Relaxed structures: P63mc BeO(10-10) on R-3 MnTiO3(0001)

2 cells of BeO(10-10) on 1 of MnTiO3(0001), with [1-21-3] along [1-210]; the film is strained by +1.4% and −4.9% in the plane and +1.0% along its normal. The learned potential PET-MAD placed the film on the substrate, for up to three pairs of terminations. DFT then relaxed up to 6 Å on each side of the interface, with the rest of the substrate held and the rest of the film rigid, and the same atoms of each slab alone.

The strained slab of P63mc BeO(10-10) alone (28 Be and 28 O atoms), relaxed in r2SCAN+rVV10:
56
Lattice="5.113 0 0 -2.5565 4.428 0 0 0 28" pbc="T T F"
O -0.373 1.371 6.561
O -1.651 3.585 6.561
Be 0.902 2.107 6.797
Be -0.376 4.321 6.797
Be 3.602 2.19 7.23
Be 2.324 4.404 7.23
O 2.16 1.357 7.316
O 0.882 3.571 7.316
O 0.248 0.253 8.89
Be 1.665 1.071 8.937
O -1.031 2.467 8.89
Be 0.386 3.285 8.937
O 2.802 0.252 9.704
Be 4.246 1.085 9.678
O 1.523 2.466 9.704
Be 2.968 3.299 9.678
O -0.394 1.357 11.234
O -1.672 3.571 11.234
Be 1.039 2.188 11.253
Be -0.24 4.402 11.253
Be 3.596 2.187 12.043
Be 2.318 4.401 12.043
O 2.162 1.359 12.063
O 0.884 3.573 12.063
O 0.246 0.25 13.586
Be 1.678 1.081 13.606
O -1.033 2.464 13.586
Be 0.399 3.295 13.606
O 2.801 0.252 14.415
Be 4.235 1.08 14.396
O 1.523 2.466 14.415
Be 2.957 3.294 14.396
O -0.394 1.357 15.939
O -1.672 3.571 15.939
Be 1.039 2.188 15.958
Be -0.24 4.402 15.958
Be 3.596 2.187 16.749
Be 2.318 4.401 16.749
O 2.162 1.359 16.768
O 0.884 3.573 16.768
O 0.247 0.254 18.293
Be 1.688 1.086 18.318
O -1.031 2.468 18.293
Be 0.409 3.3 18.318
O 2.805 0.255 19.106
Be 4.22 1.072 19.054
O 1.527 2.469 19.106
Be 2.942 3.286 19.054
O -0.391 1.362 20.669
O -1.669 3.576 20.669
Be 1.048 2.191 20.753
Be -0.23 4.405 20.753
Be 3.459 2.109 21.182
Be 2.181 4.323 21.182
O 2.184 1.37 21.429
O 0.906 3.584 21.429
